Relaxed surfaces of Nd2Os3B5 (C2)

Miller indices refer to the conventional cell with roughly a = 10.7 Å, b = 4.1 Å, c = 8.1 Å, beta = 125.9°. A slab's termination, or an adsorbate's site, needn't be the most stable one. Unless it was free, the lattice is the bulk crystal's, which may come from another functional.

A (100) slab (15 B, 6 Nd and 9 Os atoms), relaxed in r2SCAN:
30
Lattice="4.0504 0 0 0 8.1178 0 0 0 27.125" pbc="T T F"
Nd 4.024 3.149 7.821
B 4.02 6.345 8.127
Os 1.923 5.753 8.288
B 2.925 7.444 8.82
Os 0.874 0.064 9.161
B 1.997 4.06 9.225
B 2.941 0.91 9.34
Os 1.955 2.463 10.366
B 4.047 1.651 10.46
Nd 0.005 5.105 10.721
Nd 1.978 8.007 12.076
B 1.979 3.364 12.313
Os 3.96 2.528 12.431
B 0.838 4.136 13.439
B 3.987 0.925 13.563
Os 2.811 4.984 13.563
B 0.838 5.832 13.686
Os 3.96 7.44 14.694
B 1.979 6.604 14.812
Nd 1.978 1.961 15.049
Nd 0.005 4.863 16.404
B 4.047 0.199 16.665
Os 1.955 7.505 16.759
B 2.941 0.94 17.785
B 1.997 5.907 17.9
Os 0.874 1.785 17.964
B 2.925 2.523 18.305
Os 1.923 4.214 18.837
B 4.02 3.623 18.998
Nd 4.024 6.819 19.304

A (20-1) slab (15 B, 6 Nd and 9 Os atoms), relaxed in r2SCAN with the first 13 atoms held:
30
Lattice="4.0504 0 0 -2.0252 6.6082 0 0 0 31.093" pbc="T T F"
Nd 0.002 2.286 12.672
B 1.993 4.033 13.091
Nd 0.002 5.78 13.509
Os 1.953 3.575 15.001
B 2.884 1.694 15.3
B -0.031 3.018 15.62
Os 0.811 0.972 15.756
B 1.994 5.533 15.892
B 2.884 0.249 16.212
Os -0.072 4.976 16.511
Nd 2.027 2.771 18.002
B -0.033 4.519 18.421
Nd 2.027 6.266 18.84
B -0.019 3.715 7.877
Nd 2.011 5.377 8.241
Os -0.075 3.136 9.651
B 0.858 1.236 9.986
B 1.991 2.541 10.228
Os 2.852 0.528 10.445
B -0.024 5.069 10.613
B -1.149 6.392 10.867
Os 1.956 4.493 11.162
Os -0.065 4.021 20.31
B 0.887 2.172 20.7
B 2.003 3.49 20.986
Os 2.87 1.409 21.109
B 0.853 0.704 21.545
B -0.053 6.015 21.515
Os 1.927 5.457 21.768
Nd -0.191 3.691 23.146
